Relaxed structures from a DFT study of gaseous ZrF2(NMe2); name: (dimethylamido)difluorozirconium

They can include metastable forms and fragments. An ion may have rearranged or come apart. Learned potentials proposed many of the starting structures.

The neutral form of ZrF2(NMe2) (2 C, 2 F, 6 H, 1 N and 1 Zr atoms, doublet), relaxed in ωB97X-D3(BJ):
12
pbc="F F F"
Zr -1.67 0.699 0.85
F -3.345 0.209 0.028
F -1.446 1.826 2.399
C 0.011 -0.864 -1.175
N 0.002 -0.009 -0.001
C 1.335 0.293 0.493
H 0.494 -1.826 -0.962
H 0.547 -0.39 -2.007
H -1.011 -1.069 -1.509
H 1.282 0.936 1.377
H 1.931 0.816 -0.266
H 1.871 -0.622 0.775

The cation of ZrF2(NMe2) (2 C, 2 F, 6 H, 1 N and 1 Zr atoms, charge +1, singlet), relaxed in ωB97X-D3(BJ):
12
pbc="F F F"
Zr 0.345 -1.662 1.009
F 2.092 -2.258 0.676
F -1.157 -2.781 0.911
C 1.081 0.893 -0.366
N 0.005 0.033 0.147
C -1.348 0.515 -0.16
H 1.01 1.884 0.087
H 0.995 0.989 -1.451
H 2.061 0.469 -0.132
H -2.103 -0.179 0.221
H -1.506 1.493 0.3
H -1.475 0.605 -1.242

The anion of ZrF2(NMe2) (2 C, 2 F, 6 H, 1 N and 1 Zr atoms, charge -1, singlet), relaxed in ωB97X-D3(BJ):
12
pbc="F F F"
Zr -1.697 0.717 0.868
F -3.406 0.237 0.041
F -1.475 1.844 2.454
C 0.024 -0.86 -1.171
N 0.013 -0.012 -0.007
C 1.34 0.279 0.474
H 0.504 -1.833 -0.967
H 0.565 -0.396 -2.014
H -0.997 -1.063 -1.509
H 1.296 0.924 1.358
H 1.948 0.801 -0.286
H 1.885 -0.638 0.76
